Relaxed structures: In0.75Ga0.25As0.4375P0.5625/In0.375Al0.625As0.75P0.25 on InP(001)

Each layer is strained to the substrate's lattice, and an alloy is one quasirandom cell.

A superlattice of the two layers (Al13As30Ga6In29P18), relaxed in r2SCAN:
96
Lattice="8.3226 0 0 0 8.3226 0 0 0 34.4346" pbc="T T T"
In 4.147 0.004 0.817
In 4.167 4.162 0.835
In 0.013 8.307 0.803
In 8.315 4.182 0.865
P 6.232 4.237 2.314
As 2.09 4.23 2.399
As 2.067 8.249 2.413
As 6.254 8.252 2.367
Ga 6.213 6.168 3.699
In 6.264 2.155 3.779
Ga 2.112 6.224 3.791
In 2.049 2.093 3.899
P 4.188 6.217 5.009
As 8.298 6.132 5.107
P 4.201 2.09 5.228
P 8.271 2.199 5.338
In 4.238 8.255 6.539
In 4.183 4.215 6.595
In 8.248 8.302 6.604
Ga 8.291 4.183 6.653
P 1.993 4.174 7.937
As 2.103 0.003 8.019
P 6.319 4.267 8.033
P 6.22 8.217 8.115
In 6.225 2.097 9.44
Ga 6.218 6.226 9.41
In 2.104 2.154 9.49
In 2.105 6.183 9.472
P 4.288 6.213 10.801
As 8.203 6.241 10.845
P 4.185 2.102 10.952
As 8.306 2.085 11.016
In 4.2 8.268 12.329
In 4.253 4.211 12.367
In 8.239 4.232 12.482
In 8.302 8.254 12.484
As 2.117 4.276 13.863
P 6.207 4.265 13.982
As 2.135 8.206 13.952
As 6.2 8.222 14.021
In 2.099 2.122 15.336
In 6.227 2.144 15.389
Ga 2.153 6.192 15.358
Ga 6.176 6.172 15.388
As 0.026 6.137 16.678
P 4.141 6.133 16.712
P 0.019 2.18 16.796
P 4.146 2.183 16.828
In 0.061 0.014 18.134
Al 0.024 4.133 18.127
Al 4.14 4.171 18.104
In 4.107 8.301 18.118
As 6.236 4.176 19.428
As 2.091 4.083 19.506
As 6.238 8.308 19.581
P 2.091 0.081 19.655
Al 2.093 2.064 20.961
In 6.227 2.112 21.05
In 2.085 6.249 21.018
In 6.236 6.208 21.078
As 0.132 2.075 22.451
As 4.025 2.076 22.49
As 0.019 6.251 22.603
As 4.14 6.251 22.629
Al 0.043 4.126 23.819
Al 0.073 0.04 23.876
Al 4.08 0.038 23.915
Al 4.113 4.128 23.859
As 6.256 0.11 25.147
As 6.256 4.049 25.094
As 2.06 4.164 25.216
P 2.057 0.005 25.259
Al 2.029 2.068 26.527
Al 2.029 6.261 26.545
Al 6.296 2.102 26.569
In 6.283 6.221 26.578
P 0.02 2.167 27.835
As 4.145 2.166 27.818
P 0.128 6.165 27.958
As 4.032 6.169 27.955
Al 0.054 4.128 29.223
In 0.08 0.046 29.294
Al 4.114 4.119 29.297
In 4.08 0.056 29.363
As 6.261 4.14 30.53
As 6.26 0.011 30.75
As 2.065 4.024 30.689
P 2.058 0.124 30.891
Al 2.067 2.078 32.232
In 6.262 2.134 32.229
In 2.076 6.227 32.155
In 6.246 6.179 32.173
As 0.102 2.109 33.71
As 4.066 2.098 33.672
As 0.004 6.217 33.708
As 4.157 6.228 33.707
